Relaxed structures: Im-3m Li(111) on Fddd TiSi2(010)

1 cell of Li(111) on 1 of TiSi2(010), with [1-10] along [100]; the film is strained by +0.0% and −2.8% in the plane and +0.9% along its normal. The learned potential PET-MAD placed the film on the substrate, for up to three pairs of terminations. DFT then relaxed up to 6 Å on each side of the interface, with the rest of the substrate held and the rest of the film rigid, and the same atoms of each slab alone.

The interface (Li12Si12Ti6), relaxed in r2SCAN+rVV10:
30
Lattice="4.7772 0 0 2.3886 4.2541 0 0 0 35.84" pbc="T T F"
Si 3.573 2.115 6.683
Ti 2.394 4.252 7.217
Si 5.971 2.13 7.959
Si 2.391 0 8.363
Ti 3.581 2.128 9.291
Si 4.777 0.001 9.973
Si 5.968 2.126 10.531
Ti 2.389 0.001 11.264
Si 3.583 2.127 11.988
Si 0 0 12.61
Ti 1.195 2.127 13.371
Si 4.773 4.248 14.036
Si 3.582 2.119 14.646
Ti 2.392 4.243 15.373
Si 5.956 2.123 16.137
Si 2.401 0.003 16.796
Ti 3.545 2.152 17.307
Si 0.05 0.044 18.05
Li 5.747 2.292 18.791
Li 2.66 0.383 19.506
Li 2.869 3.159 20.39
Li 5.035 1.525 21.412
Li 5.037 4.245 22.41
Li 2.596 2.723 23.342
Li 4.963 1.208 24.498
Li 4.969 4.029 25.384
Li 2.581 2.601 26.515
Li 4.968 1.17 27.536
Li 4.97 3.986 28.213
Li 2.582 2.541 29.58

The strained slab of Im-3m Li(111) alone (Li12), relaxed in r2SCAN+rVV10:
12
Lattice="4.7772 0 0 2.3886 4.2541 0 0 0 25.6" pbc="T T F"
Li 5.158 1.216 7.083
Li 5.156 4.022 8.355
Li 2.771 2.586 9.069
Li 5.165 1.15 10.182
Li 5.166 3.953 11.275
Li 2.782 2.507 12.203
Li 5.176 1.067 13.327
Li 5.181 3.889 14.212
Li 2.794 2.46 15.344
Li 5.18 1.029 16.364
Li 5.183 3.845 17.041
Li 2.795 2.401 18.409
